Relaxed structures: Fm-3m SrO(100) on C2/c GdNbO4(110)

7 cells of SrO(100) on 3 of GdNbO4(110), with [001] along [001]; the film is strained by +2.6% and −1.8% in the plane and +0.0% along its normal. The learned potential PET-MAD placed the film on the substrate, for up to three pairs of terminations. DFT then relaxed up to 6 Å on each side of the interface, with the rest of the substrate held and the rest of the film rigid, and the same atoms of each slab alone.

The interface (24 Gd, 24 Nb, 145 O and 49 Sr atoms), relaxed in r2SCAN+rVV10:
242
Lattice="5.095 0 0 -1.9509 18.3415 0 0 0 50.4" pbc="T T F"
O 1.645 6.082 7.321
O -0.704 12.196 7.321
O 2.043 18.31 7.321
Gd 0.195 4.344 7.787
Gd 2.942 10.458 7.787
Gd 0.593 16.571 7.787
O 1.021 2.259 7.898
O 3.767 8.373 7.898
O 1.419 14.487 7.898
O 3.651 2.837 8.231
O 1.302 8.951 8.231
O -1.046 15.065 8.231
Nb 4.958 0.909 8.568
Nb 2.61 7.023 8.568
Nb 0.261 13.137 8.568
O 3.957 5.699 8.897
O 1.608 11.812 8.897
O -0.74 17.926 8.897
O 1.31 4.39 9.572
O -1.039 10.504 9.572
O 1.708 16.618 9.572
Nb 2.514 2.932 9.742
Nb 0.165 9.046 9.742
Nb 2.912 15.16 9.742
O 3.851 1.056 10.157
O 1.502 7.17 10.157
O -0.847 13.284 10.157
O 1.349 1.692 10.614
O 4.095 7.806 10.614
O 1.746 13.92 10.614
O 3.699 3.663 10.967
Gd -0.094 5.662 11.014
O 1.35 9.777 10.967
Gd 2.653 11.775 11.014
O -0.998 15.891 10.967
Gd 0.304 17.889 11.014
Gd 4.831 2.081 12.216
Gd 2.482 8.195 12.216
Gd 0.133 14.309 12.216
O 1.038 4.053 12.251
O 3.785 10.166 12.251
O 1.436 16.28 12.251
O 3.419 6.012 12.648
O 1.07 12.125 12.648
O -1.278 18.239 12.648
O 3.22 0.532 12.954
O 0.871 6.646 12.954
O 3.618 12.76 12.954
Nb 2.268 4.708 13.462
Nb -0.08 10.822 13.462
Nb 2.666 16.936 13.462
O 3.462 3.314 13.724
O 1.113 9.428 13.724
O -1.236 15.542 13.724
O 0.876 2.101 14.22
O 3.622 8.215 14.22
O 1.273 14.329 14.22
Nb 2.069 0.708 14.481
Nb -0.279 6.822 14.481
Nb 2.467 12.935 14.481
O 1.117 4.883 14.989
O 3.864 10.997 14.989
O 1.515 17.111 14.989
O 3.665 5.518 15.295
O 1.316 11.632 15.295
O -1.032 17.745 15.295
O 3.263 1.371 15.734
Gd 4.617 3.333 15.747
O 0.914 7.485 15.734
Gd 2.268 9.447 15.747
O -1.434 13.599 15.734
Gd -0.08 15.56 15.747
O 0.677 1.738 16.993
Gd 2.069 5.891 16.98
O 3.423 7.852 16.993
Gd -0.279 12.005 16.98
O 1.075 13.966 16.993
Gd 2.467 18.118 16.98
O 3.021 3.706 17.432
O 0.672 9.82 17.432
O -1.676 15.933 17.432
O 0.474 4.34 17.738
O 3.22 10.454 17.738
O 0.871 16.568 17.738
Nb 1.87 2.402 18.246
Nb -0.478 8.516 18.246
Nb 2.268 14.63 18.246
O 3.064 1.009 18.507
O 0.715 7.122 18.507
O 3.462 13.236 18.507
O 3.224 5.909 19.003
O 0.876 12.023 19.003
O -1.473 18.137 19.003
Nb 4.418 4.516 19.265
Nb 2.069 10.63 19.265
Nb -0.279 16.743 19.265
O 0.72 2.577 19.773
O 3.466 8.691 19.773
O 1.117 14.805 19.773
O 3.267 3.212 20.079
O 0.918 9.326 20.079
O -1.43 15.44 20.079
Gd 4.206 1.047 20.541
O 0.528 5.172 20.505
O 3.254 11.281 20.52
Gd -0.486 13.255 20.503
O 0.896 17.426 20.512
Gd 1.867 7.132 20.563
Gd 2.05 15.821 21.707
O -1.722 17.753 21.717
Gd 1.725 3.522 21.808
Gd -0.652 9.697 21.776
O 0.61 11.682 21.804
O 3.012 5.545 21.876
O 2.971 13.623 22.092
O 2.634 1.359 22.231
O 0.335 7.599 22.234
O 0.464 14.297 22.501
O 0.114 2.002 22.613
O 2.941 8.137 22.682
Nb 1.416 0.087 22.959
Nb 4.29 6.25 23.028
Nb 1.831 12.416 23.003
O 0.47 4.902 23.175
O 2.91 10.884 23.271
O 0.667 17.022 23.257
O 3.136 15.792 23.748
O 0.403 9.842 23.922
O 2.883 3.433 23.955
Nb -0.664 14.454 24.045
Nb 1.86 8.688 24.169
Nb 4.215 2.146 24.303
O 0.441 0.225 24.543
O 0.678 12.681 24.524
O 3.164 13.181 24.681
O 3.636 6.112 24.763
O 1.105 7.237 25.013
Gd 1.651 5.007 25.075
Gd 1.878 16.973 25.148
Gd -0.912 11.263 25.154
O 3.214 0.875 25.298
O 0.228 3.109 25.41
O 0.174 15.304 25.431
O 2.882 9.354 25.559
O -0.915 12.234 27.229
O 1.604 5.095 27.323
Sr 1.647 12.644 27.349
O 2.07 16.254 27.289
Sr 1.443 2.449 27.549
Sr 1.626 7.762 27.528
Sr 4.138 5.125 27.597
Sr -0.595 16.005 27.669
Sr 3.935 0.296 27.911
O 1.479 10.287 27.943
O 1.387 0.012 27.987
O 3.934 2.696 28.007
O 4.189 7.538 27.994
Sr -0.996 9.954 28.02
O 1.747 13.073 30.025
Sr -0.803 12.954 30.169
O -0.67 15.554 30.168
Sr 1.881 15.65 30.237
O 1.433 2.568 30.341
Sr 1.54 5.129 30.253
O 4.089 5.133 30.321
O 1.615 7.718 30.326
Sr 1.634 10.317 30.347
Sr 1.364 0.004 30.382
Sr 3.991 2.627 30.367
Sr 4.154 7.625 30.372
O -0.918 10.406 30.397
O 1.955 18.215 30.367
Sr 1.432 2.517 32.879
O 3.979 2.517 32.879
O 1.517 5.138 32.879
Sr 4.064 5.138 32.879
Sr 1.602 7.758 32.879
O 4.149 7.758 32.879
Sr -0.86 10.378 32.879
O 1.687 10.378 32.879
O -0.775 12.998 32.879
Sr 1.772 12.998 32.879
Sr -0.69 15.618 32.879
O 1.858 15.618 32.879
O -0.605 18.239 32.879
Sr 1.943 18.239 32.879
O 1.432 2.517 35.454
Sr 3.979 2.517 35.454
Sr 1.517 5.138 35.454
O 4.064 5.138 35.454
O 1.602 7.758 35.454
Sr 4.149 7.758 35.454
O -0.86 10.378 35.454
Sr 1.687 10.378 35.454
Sr -0.775 12.998 35.454
O 1.772 12.998 35.454
O -0.69 15.618 35.454
Sr 1.858 15.618 35.454
Sr -0.605 18.239 35.454
O 1.943 18.239 35.454
Sr 1.432 2.517 38.029
O 3.979 2.517 38.029
O 1.517 5.138 38.029
Sr 4.064 5.138 38.029
Sr 1.602 7.758 38.029
O 4.149 7.758 38.029
Sr -0.86 10.378 38.029
O 1.687 10.378 38.029
O -0.775 12.998 38.029
Sr 1.772 12.998 38.029
Sr -0.69 15.618 38.029
O 1.858 15.618 38.029
O -0.605 18.239 38.029
Sr 1.943 18.239 38.029
O 1.429 2.515 40.604
Sr 3.979 2.519 40.604
Sr 1.517 5.139 40.604
O 4.062 5.135 40.604
O 1.6 7.755 40.604
Sr 4.149 7.759 40.604
O -0.862 10.375 40.604
Sr 1.687 10.379 40.604
Sr -0.775 12.999 40.604
O 1.771 12.995 40.604
O -0.692 15.616 40.604
Sr 1.858 15.62 40.604
Sr -0.605 18.24 40.604
O 1.941 18.236 40.604
Sr 1.43 2.515 43.147
O 3.978 2.508 43.079
O 1.515 5.129 43.079
Sr 4.063 5.136 43.147
O 4.148 7.749 43.079
Sr 1.601 7.756 43.147
Sr -0.861 10.376 43.147
O 1.686 10.369 43.079
O -0.777 12.989 43.079
Sr 1.771 12.996 43.147
Sr -0.691 15.616 43.147
O 1.856 15.609 43.079
O -0.606 18.23 43.079
Sr 1.942 18.237 43.147

The strained slab of Fm-3m SrO(100) alone (49 O and 49 Sr atoms), relaxed in r2SCAN+rVV10:
98
Lattice="5.095 0 0 -1.9509 18.3415 0 0 0 28.8" pbc="T T F"
Sr 1.46 2.533 6.722
Sr 4.092 5.153 6.722
Sr 1.63 7.773 6.722
Sr -0.832 10.393 6.722
Sr 1.801 13.013 6.722
Sr -0.662 15.634 6.722
Sr 1.971 18.254 6.722
O 4.007 2.53 6.779
O 1.545 5.15 6.779
O 4.178 7.77 6.779
O 1.715 10.39 6.779
O -0.747 13.011 6.779
O 1.886 15.631 6.779
O -0.576 18.251 6.779
O 1.46 2.532 9.235
O 4.092 5.153 9.235
O 1.63 7.773 9.235
O -0.832 10.393 9.235
O 1.801 13.013 9.235
O -0.662 15.633 9.235
O 1.971 18.254 9.235
Sr 4.007 2.533 9.261
Sr 1.545 5.153 9.261
Sr 4.178 7.773 9.261
Sr 1.716 10.393 9.261
Sr -0.747 13.014 9.261
Sr 1.886 15.634 9.261
Sr -0.576 18.254 9.261
Sr 1.461 2.534 11.825
O 4.008 2.534 11.825
O 1.546 5.154 11.825
Sr 4.093 5.154 11.825
Sr 1.631 7.774 11.825
O 4.178 7.774 11.825
Sr -0.831 10.394 11.825
O 1.716 10.394 11.825
O -0.746 13.014 11.825
Sr 1.801 13.014 11.825
Sr -0.661 15.635 11.825
O 1.887 15.635 11.825
O -0.576 18.255 11.825
Sr 1.972 18.255 11.825
O 1.461 2.534 14.4
Sr 4.008 2.534 14.4
Sr 1.546 5.154 14.4
O 4.093 5.154 14.4
O 1.631 7.774 14.4
Sr 4.178 7.774 14.4
O -0.831 10.394 14.4
Sr 1.716 10.394 14.4
Sr -0.746 13.014 14.4
O 1.801 13.014 14.4
O -0.661 15.635 14.4
Sr 1.887 15.635 14.4
Sr -0.576 18.255 14.4
O 1.972 18.255 14.4
Sr 1.461 2.534 16.975
O 4.008 2.534 16.975
O 1.546 5.154 16.975
Sr 4.093 5.154 16.975
Sr 1.631 7.774 16.975
O 4.178 7.774 16.975
Sr -0.831 10.394 16.975
O 1.716 10.394 16.975
O -0.746 13.014 16.975
Sr 1.801 13.014 16.975
Sr -0.661 15.635 16.975
O 1.887 15.635 16.975
O -0.576 18.255 16.975
Sr 1.972 18.255 16.975
O 1.458 2.531 19.55
Sr 4.008 2.535 19.55
Sr 1.546 5.155 19.55
O 4.091 5.151 19.55
O 1.629 7.771 19.55
Sr 4.178 7.775 19.55
O -0.833 10.392 19.55
Sr 1.716 10.396 19.55
Sr -0.746 13.016 19.55
O 1.799 13.012 19.55
O -0.663 15.632 19.55
Sr 1.887 15.636 19.55
Sr -0.576 18.256 19.55
O 1.97 18.252 19.55
O 4.006 2.525 22.025
O 1.544 5.145 22.025
O 4.177 7.765 22.025
O 1.715 10.385 22.025
O -0.748 13.006 22.025
O 1.885 15.626 22.025
O -0.577 18.246 22.025
Sr 1.459 2.532 22.093
Sr 4.092 5.152 22.093
Sr 1.63 7.772 22.093
Sr -0.833 10.392 22.093
Sr 1.8 13.013 22.093
Sr -0.662 15.633 22.093
Sr 1.971 18.253 22.093
